Relaxed structures: Fm-3m Ag(111) on P63/mmc Ti(0001)

7 cells of Ag(111) on 7 of Ti(0001), with [1-32] along [5-4-10]; the film is strained by +1.5% and +1.5% in the plane and −1.0% along its normal. The learned potential PET-MAD placed the film on the substrate, for up to three pairs of terminations. DFT then relaxed up to 6 Å on each side of the interface, with the rest of the substrate held and the rest of the film rigid, and the same atoms of each slab alone.

The interface (Ag35Ti35), relaxed in r2SCAN+rVV10:
70
Lattice="-1.465 7.6124 0 -5.86 -5.0749 0 0 0 34.56" pbc="T T F"
Ti -5.869 -1.69 6.857
Ti -2.939 -1.69 6.857
Ti -4.404 0.847 6.857
Ti -1.474 0.847 6.857
Ti -5.869 3.385 6.857
Ti -2.939 3.385 6.857
Ti -1.474 5.922 6.857
Ti -5.86 -3.384 9.028
Ti -4.395 -0.847 9.028
Ti -1.465 -0.847 9.028
Ti -5.86 1.691 9.028
Ti -2.93 1.691 9.028
Ti -4.395 4.228 9.028
Ti -1.465 4.228 9.028
Ti -5.86 -1.692 11.387
Ti -2.93 -1.692 11.387
Ti -4.395 0.846 11.387
Ti -1.465 0.846 11.387
Ti -5.86 3.383 11.387
Ti -2.93 3.383 11.387
Ti -1.465 5.921 11.387
Ti -5.852 -3.379 13.739
Ti -4.407 -0.874 13.705
Ti -1.483 -0.82 13.702
Ti -5.866 1.694 13.734
Ti -2.938 1.688 13.736
Ti -4.359 4.233 13.708
Ti -1.463 4.239 13.741
Ti -2.921 -1.693 15.942
Ti -4.442 0.743 15.924
Ti -1.441 0.871 15.948
Ti -5.747 3.406 15.926
Ti -1.543 6.008 15.934
Ti -5.89 -1.684 15.957
Ti -2.904 3.336 15.953
Ag -4.497 -1.502 18.332
Ag -1.852 -0.44 18.329
Ag -1.409 2.507 18.328
Ag -3.73 4.371 18.336
Ag -6.711 0.241 18.387
Ag -4.098 1.563 18.4
Ag -6.564 3.159 18.408
Ag -3.918 -3.064 20.695
Ag -6.198 -1.272 20.723
Ag -3.505 -0.15 20.688
Ag -0.816 0.932 20.724
Ag -5.795 1.656 20.725
Ag -3.062 2.784 20.725
Ag -2.645 5.651 20.689
Ag -5.585 -2.813 23.029
Ag -2.865 -1.726 23.029
Ag -5.167 0.087 23.029
Ag -2.446 1.174 23.029
Ag -4.748 2.987 23.029
Ag -2.027 4.074 23.029
Ag -1.609 6.974 23.029
Ag -4.535 -1.485 25.352
Ag -1.814 -0.397 25.352
Ag -6.837 0.328 25.352
Ag -4.117 1.415 25.352
Ag -1.396 2.503 25.352
Ag -6.419 3.228 25.352
Ag -3.698 4.315 25.352
Ag -3.91 -3.054 27.681
Ag -6.212 -1.242 27.681
Ag -3.491 -0.154 27.681
Ag -0.77 0.933 27.681
Ag -5.793 1.658 27.681
Ag -3.072 2.746 27.681
Ag -2.654 5.646 27.681

The strained slab of Fm-3m Ag(111) alone (Ag35), relaxed in r2SCAN+rVV10:
35
Lattice="-1.465 7.6124 0 -5.86 -5.0749 0 0 0 22.4" pbc="T T F"
Ag -4.532 -1.49 6.551
Ag -1.812 -0.402 6.552
Ag -6.832 0.322 6.553
Ag -4.111 1.41 6.552
Ag -1.394 2.496 6.551
Ag -6.415 3.222 6.552
Ag -3.698 4.311 6.553
Ag -3.906 -3.06 8.881
Ag -6.208 -1.248 8.881
Ag -3.489 -0.162 8.882
Ag -0.767 0.927 8.881
Ag -5.792 1.652 8.884
Ag -3.068 2.739 8.881
Ag -2.65 5.64 8.882
Ag -5.582 -2.818 11.197
Ag -2.861 -1.731 11.197
Ag -5.163 0.082 11.197
Ag -2.443 1.169 11.197
Ag -4.745 2.981 11.197
Ag -2.024 4.069 11.197
Ag -1.605 6.969 11.197
Ag -4.532 -1.49 13.519
Ag -1.811 -0.403 13.519
Ag -6.834 0.322 13.519
Ag -4.113 1.41 13.519
Ag -1.392 2.497 13.519
Ag -6.415 3.222 13.519
Ag -3.695 4.31 13.519
Ag -3.906 -3.059 15.849
Ag -6.208 -1.247 15.849
Ag -3.488 -0.159 15.849
Ag -0.767 0.928 15.849
Ag -5.79 1.653 15.849
Ag -3.069 2.74 15.849
Ag -2.651 5.64 15.849
